Relaxed point defects in ZnCdSeS (Pmn21)

Each is one defect in a periodic cell, named by the atoms that it adds and removes. Nearby atoms may have rearranged, and its site needn't be the most stable one. Unless it was free, the lattice is the bulk crystal's, which may come from another functional.

Cd in place of one Se atom (Cd13S12Se11Zn12, charge +4), relaxed in r2SCAN:
48
Lattice="0 7.0672 -6.6666 0 7.0672 6.6666 12.2185 0 0" pbc="T T T"
Se 4.114 7.616 -4.271
Se 8.103 7.612 -4.27
S 6.103 4.305 -4.032
Zn 6.107 6.517 -3.338
Cd 4.175 10.041 -3.254
Cd 8.041 10.037 -3.255
Zn 2.572 6.283 -3.103
Zn 9.647 6.282 -3.103
Cd 0.001 10.578 -3.016
Se 6.111 6.516 -0.899
S 4.035 2.835 -0.764
S 8.186 2.835 -0.762
Se 2.05 6.617 -0.826
Se 10.171 6.619 -0.826
S 4.268 9.793 -0.753
S 7.945 9.794 -0.753
S -0.001 2.963 -0.679
S 12.217 9.976 -0.592
Zn 4.116 0.655 -0.054
Zn 8.108 0.656 -0.051
Cd 6.109 4.066 0.036
Zn 4.149 7.619 0.021
Zn 8.074 7.62 0.021
Zn 0.003 7.697 -0.019
Cd 2.318 10.969 -0.033
Cd 9.896 10.967 -0.037
Cd 2.103 4.146 0.123
Cd 10.115 4.149 0.124
Cd 6.106 11.302 0.125
Cd 12.213 12.52 1.02
S 6.109 4.292 2.549
Se 0.002 7.555 2.466
Se 4.064 7.573 2.462
Se 8.155 7.571 2.463
S 1.913 11.435 2.52
S 10.295 11.433 2.52
S 2.102 4.226 2.648
S 10.115 4.225 2.65
Zn 10.154 6.451 3.247
Zn 2.07 6.45 3.253
Zn 6.111 6.463 3.297
Cd 4.148 9.993 3.397
Cd 8.055 9.991 3.399
Cd 12.212 9.991 3.473
Se 6.112 6.618 5.742
Se 2.023 6.518 5.834
Se 10.2 6.517 5.835
Zn 0.003 7.829 5.901

Cd in place of one Se atom (Cd13S12Se11Zn12, charge -2), loosely relaxed in r2SCAN:
48
Lattice="0 7.0672 -6.6666 0 7.0672 6.6666 12.2185 0 0" pbc="T T T"
Cd 0.243 7.273 -4.525
Se 8.048 7.593 -4.319
Se 4.118 7.506 -4.236
S 10.297 4.617 -4.049
Zn 6.112 6.422 -3.419
Cd 3.933 9.977 -3.311
Cd 8.088 10.048 -3.325
Zn 2.096 6.322 -3.239
Zn 10.196 7.177 -3.181
Cd 11.599 9.48 -3.072
S 0.01 2.895 -0.961
Se 6.159 6.588 -0.942
S 8.146 2.862 -0.797
Se 2.098 6.503 -0.761
Se 10.182 6.58 -0.784
S 4.11 9.874 -0.755
S 8.206 9.945 -0.759
S 4.085 2.817 -0.669
S 0.033 9.938 -0.591
Zn 12.132 0.686 -0.239
Zn 8.152 0.64 -0.119
Zn 4.065 0.574 -0.034
Cd 10.236 4.055 0.033
Zn 0.041 7.693 0.013
Zn 4.117 7.664 -0.031
Zn 8.161 7.735 -0.031
Cd 6.125 4.138 0.066
Cd 6.132 11.169 0.058
Cd 2.111 11.264 0.068
Cd 10.221 11.306 0.112
Cd 1.98 4.03 0.183
Se 4.059 7.416 2.406
Se 8.099 7.693 2.419
S 10.106 4.282 2.536
Se 0.016 7.554 2.46
S 6.019 4.237 2.606
S 2.284 11.18 2.603
S 6.156 11.259 2.605
S 1.735 3.962 2.698
Zn 2.004 6.214 3.211
Zn 10.117 6.488 3.154
Cd 0.048 10.158 3.184
Zn 6.123 6.456 3.283
Cd 8.352 10.213 3.335
Cd 4.194 9.828 3.457
Se 2.08 6.581 5.624
Se 10.096 6.594 5.583
Se 6.118 6.571 5.743

Cd in place of one Se atom (Cd13S12Se11Zn12, charge -4), relaxed in r2SCAN:
48
Lattice="0 7.0672 -6.6666 0 7.0672 6.6666 12.2185 0 0" pbc="T T T"
Cd 12.182 6.217 -4.984
Se 4.14 7.531 -4.231
Se 8.058 7.54 -4.224
Cd 12.212 8.709 -3.813
Zn 6.107 6.393 -3.383
Zn 1.946 6.613 -3.367
Zn 10.275 6.649 -3.33
Cd 3.921 9.99 -3.236
Cd 8.26 9.991 -3.234
S 12.211 9.821 -1.061
S 0.006 3.192 -0.991
Se 6.105 6.625 -0.911
Se 2.084 6.61 -0.847
Se 10.12 6.584 -0.808
S 3.944 10.029 -0.671
S 8.225 9.997 -0.669
S 8.106 2.843 -0.624
S 4.125 2.857 -0.623
Zn 4.064 7.796 -0.072
Zn 12.208 7.763 -0.075
Zn 4.073 0.6 -0.027
Zn 8.178 0.586 -0.016
Zn 8.143 7.769 -0.045
Zn 0.104 1.173 0.094
Cd 6.088 11.139 0.098
Cd 10.466 11.333 0.11
Cd 1.669 11.41 0.13
Cd 10.177 4.138 0.179
Cd 2.056 4.177 0.154
Cd 6.119 4.195 0.167
Se 8.08 7.432 2.396
Se 4.148 7.454 2.366
Se 0.002 7.571 2.382
S 6.117 11.224 2.65
S 1.878 4.135 2.65
S 6.096 4.126 2.708
S 10.336 4.102 2.675
S 2.272 11.219 2.687
S 9.952 11.194 2.672
Cd 0.005 10.16 3.142
Zn 10.182 6.345 3.233
Zn 2.059 6.366 3.182
Zn 6.104 6.34 3.331
Cd 4.133 9.837 3.499
Cd 8.092 9.822 3.496
Se 10.184 6.731 5.638
Se 2.08 6.763 5.585
Se 6.124 6.559 5.786

Cd in place of one Se atom (Cd13S12Se11Zn12, charge +3, atomic moments summing to 0.5 μB), relaxed in r2SCAN:
48
Lattice="0 7.0672 -6.6666 0 7.0672 6.6666 12.2185 0 0" pbc="T T T"
Cd -0.001 6.006 -4.891
Se 4.109 7.6 -4.301
Se 8.108 7.598 -4.301
Zn 6.109 6.483 -3.383
Cd 4.145 10.019 -3.233
Cd 8.08 10.018 -3.235
Zn 2.572 6.26 -3.127
Zn 9.648 6.26 -3.13
Cd 0.001 10.527 -3.059
Se 6.11 6.569 -0.936
Se 10.163 6.591 -0.851
S 4.069 2.846 -0.768
S 8.149 2.849 -0.767
Se 2.057 6.588 -0.849
S 0.001 2.857 -0.668
S -0.001 9.927 -0.657
S 4.145 9.867 -0.726
S 8.074 9.869 -0.728
Zn 12.215 0.627 -0.476
Zn 4.092 0.645 -0.109
Zn 8.113 0.649 -0.11
Zn 0.001 7.691 -0.072
Cd 6.108 4.127 0.046
Zn 4.135 7.676 -0.021
Zn 8.086 7.677 -0.024
Cd 2.154 11.113 0
Cd 10.064 11.116 -0.002
Cd 2.081 4.104 0.078
Cd 10.14 4.108 0.075
Cd 6.109 11.247 0.075
Se 0 7.503 2.399
Se 4.092 7.556 2.418
Se 8.126 7.558 2.416
S 2.101 4.213 2.602
S 6.112 4.244 2.567
S 10.121 4.214 2.599
S 1.956 11.339 2.582
S 6.106 11.344 2.6
S 10.259 11.338 2.581
Zn 2.084 6.447 3.21
Zn 10.134 6.447 3.208
Zn 6.111 6.427 3.289
Cd 4.149 9.972 3.386
Cd 8.063 9.973 3.388
Cd 12.216 9.881 3.478
Se 2.06 6.54 5.731
Se 10.15 6.544 5.73
Se 6.104 6.6 5.733

Cd in place of one Se atom (Cd13S12Se11Zn12, charge -1, atomic moments summing to 0.5 μB), relaxed in r2SCAN:
48
Lattice="0 7.0672 -6.6666 0 7.0672 6.6666 12.2185 0 0" pbc="T T T"
Cd 0.199 7.239 -4.525
Se 4.13 7.541 -4.258
Se 8.045 7.609 -4.297
S 10.307 4.613 -4.012
Zn 6.114 6.423 -3.395
Zn 2.22 6.299 -3.317
Cd 3.922 10.024 -3.312
Cd 8.062 10.064 -3.294
Zn 10.161 7.163 -3.133
Cd 11.599 9.493 -3.072
S 0.012 2.838 -0.876
Se 6.146 6.598 -0.93
S 8.148 2.865 -0.789
Se 2.057 6.531 -0.849
Se 10.166 6.572 -0.757
S 4.104 9.888 -0.767
S 4.085 2.832 -0.697
S 8.199 9.94 -0.735
S 0.011 9.937 -0.605
Zn 0.059 0.583 -0.333
Zn 4.092 0.6 -0.06
Zn 8.163 0.652 -0.105
Zn 4.09 7.675 -0.069
Zn 0.011 7.703 0.011
Zn 8.146 7.733 -0.001
Cd 10.223 4.049 0.059
Cd 1.998 4.062 0.144
Cd 6.127 4.143 0.063
Cd 2.092 11.227 0.055
Cd 6.126 11.181 0.054
Cd 10.208 11.285 0.149
Se 4.055 7.444 2.372
Se 0.016 7.55 2.458
Se 8.115 7.684 2.45
S 6.011 4.25 2.6
S 10.101 4.272 2.568
S 2.216 11.174 2.596
S 6.144 11.271 2.601
S 1.73 3.983 2.654
Zn 2.019 6.227 3.163
Zn 10.132 6.477 3.198
Zn 6.114 6.466 3.276
Cd 0.007 10.116 3.259
Cd 8.333 10.213 3.345
Cd 4.179 9.852 3.434
Se 2.15 6.536 5.589
Se 10.142 6.595 5.644
Se 6.135 6.582 5.74

Cd in place of one Se atom (Cd13S12Se11Zn12, charge -3, atomic moments summing to 0.5 μB), loosely relaxed in r2SCAN:
48
Lattice="0 7.0672 -6.6666 0 7.0672 6.6666 12.2185 0 0" pbc="T T T"
Cd 0.014 6.242 -4.971
Se 4.047 7.521 -4.212
Se 8.132 7.532 -4.214
Cd 12.142 8.848 -3.843
Zn 6.095 6.444 -3.403
Zn 1.97 6.37 -3.278
Zn 10.265 6.482 -3.267
Cd 3.942 10.007 -3.235
Cd 8.252 10.004 -3.236
S 12.211 9.815 -1.079
S 0.002 3.191 -0.992
Se 6.107 6.641 -0.926
Se 2.082 6.604 -0.832
Se 10.12 6.598 -0.808
S 3.953 10.027 -0.673
S 8.226 10.011 -0.674
S 4.125 2.86 -0.616
S 8.112 2.856 -0.638
Zn 4.081 7.796 -0.069
Zn 12.208 7.765 -0.079
Zn 4.058 0.602 -0.022
Zn 8.165 0.602 -0.021
Zn 8.127 7.784 -0.048
Zn 0.033 1.162 0.062
Cd 6.09 11.158 0.093
Cd 10.455 11.323 0.06
Cd 1.707 11.373 0.085
Cd 10.175 4.146 0.172
Cd 2.05 4.158 0.166
Cd 6.124 4.209 0.154
Se 4.139 7.455 2.375
Se 8.089 7.471 2.401
Se 12.215 7.56 2.374
S 9.999 11.217 2.647
S 6.123 11.262 2.645
S 1.875 4.131 2.66
S 6.102 4.138 2.696
S 10.318 4.134 2.67
S 2.288 11.15 2.659
Cd 0.021 10.119 3.147
Zn 2.049 6.367 3.204
Zn 10.177 6.367 3.245
Zn 6.109 6.36 3.326
Cd 4.191 9.83 3.516
Cd 8.095 9.872 3.488
Se 2.056 6.764 5.61
Se 10.186 6.743 5.66
Se 6.114 6.577 5.791

Zn in place of one S atom (Cd12S11Se12Zn13, charge +4), relaxed in r2SCAN:
48
Lattice="0 7.0672 -6.6666 0 7.0672 6.6666 12.2185 0 0" pbc="T T T"
Se 12.216 7.444 -4.356
Se 4.115 7.463 -4.353
Se 8.098 7.47 -4.354
Zn 2.103 6.483 -3.554
Zn 10.107 6.485 -3.563
Zn 6.109 6.322 -3.459
Cd 4.135 9.897 -3.337
Cd 8.09 9.899 -3.329
Cd 12.199 4.848 -2.173
Se 2.035 6.522 -1.032
Se 6.108 6.544 -1.018
Se 10.181 6.519 -1.035
S 4.134 2.803 -0.83
S 8.084 2.81 -0.827
S 4.022 9.824 -0.8
S 8.201 9.821 -0.792
S 12.213 2.948 -0.524
Zn 0.002 0.622 -0.171
Zn 4.144 0.619 -0.139
Zn 8.066 0.626 -0.14
Cd 6.111 11.101 -0.051
Cd 6.105 4.127 0.031
Zn 12.215 7.135 0.047
Zn 4.196 7.665 -0.045
Zn 8.018 7.663 -0.041
Cd 2.463 11.495 0.09
Cd 9.765 11.491 0.087
Cd 2.264 4.059 0.16
Cd 9.946 4.066 0.176
Se 0.002 7.505 2.388
Se 4.102 7.483 2.351
Se 8.121 7.485 2.354
S 6.114 4.155 2.546
Zn 0.021 9.842 2.475
S 6.122 11.214 2.484
Cd 0.004 2.955 2.618
S 10.332 11.15 2.553
S 1.909 11.155 2.557
S 2.108 4.218 2.666
S 10.118 4.221 2.679
Zn 6.111 6.345 3.243
Zn 2.119 6.44 3.237
Zn 10.104 6.445 3.246
Cd 4.128 9.914 3.33
Cd 8.115 9.916 3.333
Se 6.106 6.502 5.681
Se 2.036 6.683 5.663
Se 10.177 6.69 5.67

Zn in place of one S atom (Cd12S11Se12Zn13, charge -2), relaxed in r2SCAN:
48
Lattice="0 7.0672 -6.6666 0 7.0672 6.6666 12.2185 0 0" pbc="T T T"
Se 0.041 7.51 -4.361
Se 4.08 7.572 -4.2
Se 8.167 7.565 -4.246
S 2.093 4.199 -3.878
Zn 10.264 6.409 -3.434
Zn 6.124 6.466 -3.377
Zn 2.027 6.446 -3.348
Cd 11.745 10.079 -3.262
Cd 8.124 10.02 -3.192
Cd 3.931 10.02 -3.138
Se 10.288 6.609 -0.976
Se 2.3 6.34 -0.889
Se 6.183 6.687 -0.91
Zn 0.094 9.536 -0.94
S 12.202 2.845 -0.77
S 8.004 2.855 -0.81
S 4.175 2.788 -0.67
S 8.342 10.028 -0.68
S 3.904 9.995 -0.606
Cd 10.09 4.138 -0.181
Cd 10.812 11.47 -0.182
Zn 0.027 0.606 -0.137
Zn 8.279 7.777 -0.132
Zn 4.135 0.584 -0.001
Zn 8.08 0.672 -0.034
Zn 0.358 7.507 0.029
Zn 4.099 7.772 -0.037
Cd 6.128 11.069 0.011
Cd 2.071 3.943 0.147
Cd 6.102 4.245 0.136
Cd 1.481 11.279 0.323
S 9.89 4.359 2.319
Se 8.081 7.595 2.349
Se 4.058 7.521 2.44
Se 0.018 7.445 2.489
S 10.182 11.282 2.489
S 6.086 11.326 2.574
S 1.888 4.147 2.651
S 6.017 4.203 2.679
Zn 10.108 6.474 3.207
Zn 2.042 6.344 3.347
Zn 6.101 6.446 3.294
Cd 12.191 9.97 3.327
Cd 8.155 10.053 3.309
Cd 4.133 9.965 3.457
Se 10.099 6.804 5.636
Se 6.126 6.524 5.767
Se 2.118 6.596 5.779

Zn in place of one S atom (Cd12S11Se12Zn13, charge -4), loosely relaxed in r2SCAN:
48
Lattice="0 7.0672 -6.6666 0 7.0672 6.6666 12.2185 0 0" pbc="T T T"
Se 12.202 7.621 -4.255
Se 4.096 7.544 -4.235
Se 8.107 7.568 -4.204
S 10 4.308 -3.93
Zn 1.977 6.39 -3.475
Zn 6.107 6.436 -3.338
Zn 10.197 6.48 -3.326
Cd 4.038 10.02 -3.26
Cd 8.194 10.033 -3.209
Cd 0.134 9.921 -2.369
Se 2.17 6.418 -1.01
S 12.199 2.877 -0.94
Se 10.093 6.465 -0.873
Se 6.127 6.682 -0.883
S 4.182 2.866 -0.706
S 4.106 9.929 -0.734
S 8.127 9.945 -0.687
S 8.09 2.873 -0.619
Zn 0.057 7.617 -0.431
Cd 1.819 11.342 -0.384
Zn 12.215 0.709 -0.058
Zn 4.021 7.736 -0.072
Zn 4.161 0.666 -0.008
Zn 8.083 0.662 0.016
Cd 2.021 4.014 0.042
Zn 8.207 7.756 -0.004
Cd 10.307 11.333 0.012
Cd 6.116 4.259 0.121
Cd 6.101 11.152 0.132
Cd 10.241 4.048 0.197
Zn 12.18 9.797 0.195
Se 12.209 7.33 2.42
Se 4.072 7.543 2.403
S 2.011 4.145 2.546
Se 8.181 7.514 2.462
S 2.092 11.308 2.453
S 10.324 4.055 2.732
S 6.126 4.242 2.658
S 6.079 11.28 2.676
Cd 12.157 9.975 3.009
Zn 2.016 6.342 3.267
Zn 10.242 6.283 3.34
Zn 6.111 6.474 3.276
Cd 3.971 10.022 3.421
Cd 8.116 9.971 3.509
Se 2.125 6.868 5.681
Se 6.122 6.561 5.765
Se 10.106 6.775 5.753

Zn in place of one S atom (Cd12S11Se12Zn13, charge +3, atomic moments summing to 0.6 μB), relaxed in r2SCAN:
48
Lattice="0 7.0672 -6.6666 0 7.0672 6.6666 12.2185 0 0" pbc="T T T"
Se 8.145 7.449 -4.35
Se 0.003 7.399 -4.252
Se 4.079 7.452 -4.35
Zn 2.093 6.38 -3.499
Zn 6.112 6.373 -3.47
Zn 10.134 6.372 -3.505
Cd 4.124 9.897 -3.375
Cd 8.092 9.894 -3.379
Cd 0.006 4.744 -2.077
Se 6.119 6.55 -1.021
Se 2.102 6.56 -0.98
Se 10.122 6.553 -0.987
S 4.122 2.807 -0.833
S 8.094 2.811 -0.834
S 4.089 9.808 -0.845
S 8.137 9.803 -0.849
S 0 2.857 -0.296
Zn 4.132 0.619 -0.132
Zn 8.089 0.625 -0.132
Zn 0.003 0.531 -0.04
Cd 6.106 4.133 -0.003
Zn 0 7.113 0.029
Zn 4.191 7.658 -0.041
Zn 8.043 7.655 -0.032
Cd 6.115 11.118 -0.034
Cd 2.538 11.491 0.005
Cd 9.677 11.495 0
Cd 2.27 4.098 0.17
Cd 9.949 4.097 0.168
Se 4.12 7.494 2.362
Se 8.101 7.495 2.368
Se 0.001 7.587 2.368
S 1.981 11.148 2.434
S 10.232 11.147 2.428
Cd 12.217 2.936 2.521
S 6.108 4.16 2.516
Zn 12.216 9.959 2.528
S 6.105 11.245 2.496
S 2.1 4.247 2.686
S 10.116 4.247 2.683
Zn 6.11 6.341 3.249
Zn 2.098 6.483 3.215
Zn 10.125 6.482 3.217
Cd 4.109 9.931 3.315
Cd 8.101 9.933 3.314
Se 2.032 6.699 5.648
Se 10.188 6.701 5.649
Se 6.112 6.515 5.689

Zn in place of one S atom (Cd12S11Se12Zn13, charge -1, atomic moments summing to 0.5 μB), relaxed in r2SCAN:
48
Lattice="0 7.0672 -6.6666 0 7.0672 6.6666 12.2185 0 0" pbc="T T T"
Se 0.006 7.363 -4.421
Se 4.069 7.57 -4.225
Se 8.156 7.574 -4.228
Cd 12.162 9.885 -3.469
Zn 2.043 6.418 -3.383
Zn 10.186 6.418 -3.39
Zn 6.114 6.465 -3.379
Cd 3.997 10.022 -3.157
Cd 8.204 10.025 -3.155
Zn 12.208 9.622 -0.992
Se 2.125 6.504 -0.928
Se 10.144 6.545 -0.936
Se 6.122 6.695 -0.911
S 8.029 2.844 -0.752
S 4.179 2.827 -0.728
S 12.214 2.871 -0.733
S 3.843 10.036 -0.627
S 8.377 10.042 -0.628
Zn 0.001 0.623 -0.197
Zn 4.049 7.803 -0.074
Zn 8.191 7.805 -0.071
Zn 4.131 0.626 -0.022
Zn 8.087 0.65 -0.022
Cd 2.111 4.056 0.016
Cd 10.095 4.086 -0.032
Zn 0.048 7.464 -0.049
Cd 6.109 11.089 0.003
Cd 6.104 4.246 0.139
Cd 1.456 11.439 0.235
Cd 10.772 11.482 0.206
Se 0.004 7.506 2.427
Se 4.095 7.518 2.391
Se 8.122 7.52 2.391
S 2.03 4.215 2.531
S 10.135 4.236 2.485
S 6.107 11.322 2.566
S 6.098 4.177 2.681
S 2.096 11.249 2.704
S 10.136 11.25 2.684
Zn 10.173 6.416 3.24
Zn 2.049 6.411 3.252
Zn 6.108 6.411 3.3
Cd 0.004 9.99 3.386
Cd 4.144 9.956 3.397
Cd 8.084 9.964 3.373
Se 2.105 6.674 5.693
Se 10.106 6.701 5.677
Se 6.114 6.537 5.766

Zn in place of one Se atom (Cd12S12Se11Zn13, charge +4), relaxed in r2SCAN:
48
Lattice="0 7.0672 -6.6666 0 7.0672 6.6666 12.2185 0 0" pbc="T T T"
Se 4.091 7.594 -4.306
Se 8.128 7.591 -4.303
Zn 6.109 6.51 -3.391
Cd 4.179 10.01 -3.275
Cd 8.039 10.008 -3.273
Zn 2.491 6.302 -3.158
Zn 9.727 6.297 -3.157
Cd 0 10.758 -3.024
Se 6.113 6.577 -0.955
Se 2.023 6.644 -0.865
Se 10.201 6.647 -0.866
S 4.046 2.901 -0.785
S 8.172 2.903 -0.783
S 4.22 9.828 -0.769
S 7.998 9.831 -0.768
S 12.216 10.064 -0.555
Zn 0.001 0.608 -0.489
S -0.001 2.857 -0.427
Zn 4.132 0.715 -0.097
Zn 8.087 0.717 -0.093
Cd 2.408 11.255 -0.112
Cd 9.806 11.261 -0.111
Cd 6.107 4.145 0.016
Zn 4.134 7.647 -0.031
Zn 0.004 7.744 -0.004
Zn 8.092 7.65 -0.031
Cd 2.106 4.185 0.13
Cd 10.112 4.189 0.132
Cd 6.107 11.295 0.066
Zn 12.217 11.316 1.379
Se 4.103 7.571 2.398
Se 8.117 7.57 2.399
S 6.11 4.269 2.533
Se 0 7.57 2.455
S 1.929 11.342 2.576
S 10.285 11.34 2.573
S 6.104 11.369 2.582
S 2.133 4.268 2.658
S 10.084 4.268 2.659
Zn 2.113 6.509 3.244
Zn 10.106 6.508 3.244
Zn 6.11 6.442 3.276
Cd 4.191 9.955 3.378
Cd 8.01 9.951 3.381
Cd 12.212 9.83 3.78
Se 2.083 6.632 5.744
Se 6.11 6.64 5.718
Se 10.135 6.635 5.744

Zn in place of one Se atom (Cd12S12Se11Zn13, charge -2), relaxed in r2SCAN:
48
Lattice="0 7.0672 -6.6666 0 7.0672 6.6666 12.2185 0 0" pbc="T T T"
Zn 0.232 7.239 -4.498
Se 8.063 7.566 -4.319
Se 4.11 7.477 -4.245
S 10.325 4.576 -4.055
Zn 6.112 6.403 -3.416
Zn 2.009 6.366 -3.31
Zn 10.268 7.131 -3.263
Cd 3.948 9.948 -3.315
Cd 8.103 10.022 -3.327
Cd 11.707 9.408 -3.15
S 12.213 2.812 -0.896
Se 6.144 6.565 -0.936
S 8.149 2.831 -0.804
Se 2.074 6.476 -0.799
Se 10.188 6.56 -0.83
S 4.101 9.844 -0.754
S 8.2 9.913 -0.76
S 4.076 2.786 -0.686
S 0.028 9.899 -0.633
Zn 8.147 0.605 -0.123
Zn 12.094 0.61 -0.075
Zn 4.046 0.543 -0.045
Cd 6.12 4.103 0.05
Cd 10.23 4.055 0.027
Zn 4.084 7.629 -0.036
Zn 0.035 7.668 0.006
Zn 8.168 7.695 -0.047
Cd 6.127 11.145 0.047
Cd 2.088 11.219 0.071
Cd 10.231 11.26 0.105
Cd 1.972 4.011 0.163
Se 4.052 7.398 2.41
Se 8.121 7.657 2.409
S 10.14 4.228 2.543
Se 0.016 7.525 2.453
S 6.031 4.212 2.595
S 2.242 11.179 2.608
S 6.16 11.237 2.597
S 1.751 3.94 2.685
Zn 1.995 6.199 3.237
Zn 10.136 6.441 3.165
Cd 0.05 10.102 3.249
Zn 6.129 6.436 3.267
Cd 8.36 10.185 3.326
Cd 4.17 9.83 3.435
Se 2.05 6.546 5.649
Se 10.097 6.554 5.595
Se 6.106 6.548 5.732

Zn in place of one Se atom (Cd12S12Se11Zn13, charge -4), loosely relaxed in r2SCAN:
48
Lattice="0 7.0672 -6.6666 0 7.0672 6.6666 12.2185 0 0" pbc="T T T"
Zn 12.189 6.339 -4.891
Se 4.131 7.53 -4.239
Se 8.084 7.528 -4.225
Cd 12.198 8.741 -3.809
Zn 6.11 6.404 -3.4
Zn 1.868 6.667 -3.431
Zn 10.357 6.663 -3.372
Cd 3.924 9.991 -3.257
Cd 8.261 9.986 -3.246
S 0.007 3.071 -0.948
Se 2.064 6.613 -0.873
Se 6.105 6.611 -0.92
S 12.21 9.892 -0.924
Se 10.144 6.59 -0.827
S 4.102 2.854 -0.657
S 3.966 10.004 -0.687
S 8.227 9.984 -0.677
S 8.117 2.839 -0.643
Zn 8.151 7.749 -0.052
Zn 4.055 7.767 -0.075
Zn 4.075 0.6 -0.033
Zn 8.179 0.584 -0.016
Zn 12.215 7.778 -0.04
Zn 0.085 1.021 0.138
Cd 2.023 4.178 0.135
Cd 6.11 4.168 0.142
Cd 6.099 11.135 0.083
Cd 1.752 11.402 0.147
Cd 10.203 4.136 0.161
Cd 10.425 11.368 0.154
Se 8.083 7.444 2.395
Se 4.138 7.455 2.372
Se -0.001 7.575 2.413
S 1.883 4.143 2.638
S 6.11 11.226 2.637
S 6.099 4.128 2.687
S 10.321 4.122 2.662
S 2.231 11.245 2.669
S 9.979 11.219 2.68
Zn 10.177 6.347 3.239
Zn 2.052 6.362 3.197
Cd 0.002 10.173 3.18
Zn 6.105 6.345 3.316
Cd 8.101 9.842 3.473
Cd 4.104 9.857 3.46
Se 2.092 6.71 5.608
Se 10.18 6.704 5.649
Se 6.126 6.558 5.776

Zn in place of one Se atom (Cd12S12Se11Zn13, charge +3, atomic moments summing to 0.5 μB), relaxed in r2SCAN:
48
Lattice="0 7.0672 -6.6666 0 7.0672 6.6666 12.2185 0 0" pbc="T T T"
Zn 12.216 5.653 -4.872
Se 4.111 7.627 -4.312
Se 8.105 7.623 -4.312
Zn 6.107 6.509 -3.396
Cd 4.143 10.05 -3.238
Cd 8.078 10.046 -3.241
Zn 2.567 6.298 -3.147
Zn 9.654 6.297 -3.15
Cd 0 10.563 -3.051
Se 6.11 6.571 -0.951
Se 2.048 6.579 -0.861
Se 10.172 6.58 -0.863
S 4.057 2.864 -0.786
S 8.16 2.866 -0.785
S 4.142 9.86 -0.729
S 8.075 9.864 -0.731
S 12.217 9.947 -0.652
S 0.001 2.723 -0.56
Zn 12.217 0.456 -0.209
Zn 4.095 0.656 -0.124
Zn 8.118 0.658 -0.124
Zn 0.001 7.709 -0.086
Cd 6.107 4.129 0.028
Zn 4.127 7.663 -0.036
Zn 8.095 7.667 -0.038
Cd 2.165 11.14 -0.022
Cd 10.051 11.143 -0.024
Cd 6.108 11.254 0.045
Cd 2.042 4.09 0.074
Cd 10.178 4.091 0.071
Se -0.001 7.523 2.385
Se 4.081 7.576 2.404
Se 8.137 7.578 2.402
S 2.099 4.236 2.595
S 10.12 4.236 2.593
S 6.111 4.27 2.55
S 1.865 11.395 2.572
S 6.108 11.367 2.575
S 10.352 11.394 2.57
Zn 2.072 6.469 3.218
Zn 10.144 6.468 3.217
Zn 6.111 6.459 3.267
Cd 4.165 9.982 3.375
Cd 8.049 9.983 3.376
Cd -0.001 9.829 3.599
Se 2.082 6.549 5.717
Se 10.132 6.55 5.717
Se 6.107 6.614 5.716

Zn in place of one Se atom (Cd12S12Se11Zn13, charge -1, atomic moments summing to 0.5 μB), relaxed in r2SCAN:
48
Lattice="0 7.0672 -6.6666 0 7.0672 6.6666 12.2185 0 0" pbc="T T T"
Zn 0.208 7.236 -4.507
Se 4.116 7.504 -4.268
Se 8.068 7.575 -4.294
S 10.333 4.571 -4.023
Zn 2.129 6.315 -3.383
Zn 6.114 6.401 -3.4
Cd 3.937 9.986 -3.316
Cd 8.065 10.033 -3.3
Zn 10.243 7.089 -3.213
Cd 11.674 9.431 -3.146
Se 2.034 6.504 -0.888
Se 6.142 6.569 -0.93
S 0 2.777 -0.828
S 8.153 2.84 -0.794
Se 10.166 6.558 -0.801
S 4.096 9.851 -0.766
S 4.075 2.803 -0.709
S 8.195 9.919 -0.739
S 0.001 9.893 -0.65
Zn 0.053 0.53 -0.192
Zn 4.083 0.567 -0.069
Zn 8.158 0.623 -0.103
Zn 4.072 7.63 -0.081
Cd 6.121 4.11 0.049
Zn 0.004 7.672 0.008
Zn 8.15 7.71 -0.013
Cd 6.119 11.156 0.045
Cd 1.989 4.042 0.131
Cd 10.218 4.049 0.059
Cd 2.072 11.177 0.052
Cd 10.217 11.247 0.133
Se 4.038 7.416 2.371
Se 8.134 7.648 2.444
Se 0.01 7.519 2.455
S 6.015 4.228 2.591
S 10.118 4.226 2.578
S 2.184 11.161 2.594
S 6.144 11.246 2.594
S 1.742 3.956 2.65
Zn 1.998 6.204 3.199
Zn 10.144 6.437 3.217
Zn 6.114 6.451 3.263
Cd 0.01 10.06 3.305
Cd 8.339 10.188 3.337
Cd 4.161 9.843 3.417
Se 2.125 6.503 5.621
Se 6.13 6.555 5.731
Se 10.153 6.573 5.669

Zn in place of one Se atom (Cd12S12Se11Zn13, charge -3, atomic moments summing to 0.6 μB), loosely relaxed in r2SCAN:
48
Lattice="0 7.0672 -6.6666 0 7.0672 6.6666 12.2185 0 0" pbc="T T T"
Zn 12.211 6.351 -4.925
Se 4.04 7.511 -4.211
Se 8.18 7.511 -4.21
Cd 0.028 8.848 -3.859
Zn 6.11 6.448 -3.416
Zn 1.814 6.493 -3.284
Zn 10.394 6.463 -3.289
Cd 3.958 9.994 -3.251
Cd 8.258 9.996 -3.259
S 0.001 3.062 -0.944
Se 6.11 6.635 -0.931
S 12.214 9.889 -0.944
Se 2.059 6.607 -0.822
Se 10.161 6.605 -0.826
S 4.104 2.86 -0.659
S 8.116 2.856 -0.656
S 3.974 10.008 -0.683
S 8.227 10.002 -0.692
Zn 4.074 7.778 -0.068
Zn 8.145 7.774 -0.069
Zn 4.063 0.612 -0.014
Zn 8.162 0.607 -0.011
Zn 0.001 7.799 -0.028
Zn 0.006 0.988 0.071
Cd 2.025 4.144 0.15
Cd 6.111 4.194 0.129
Cd 6.102 11.159 0.072
Cd 1.771 11.383 0.106
Cd 10.417 11.358 0.103
Cd 10.195 4.141 0.151
Se 4.123 7.477 2.385
Se 8.091 7.469 2.383
Se 12.215 7.549 2.414
S 6.113 11.261 2.628
S 1.899 4.136 2.651
S 6.107 4.146 2.674
S 10.328 4.124 2.652
S 2.201 11.243 2.655
S 10.016 11.211 2.652
Zn 10.164 6.349 3.237
Zn 2.052 6.359 3.221
Cd 0.007 10.102 3.191
Zn 6.104 6.371 3.312
Cd 4.121 9.89 3.459
Cd 8.091 9.873 3.465
Se 2.07 6.721 5.633
Se 10.154 6.71 5.644
Se 6.113 6.584 5.781
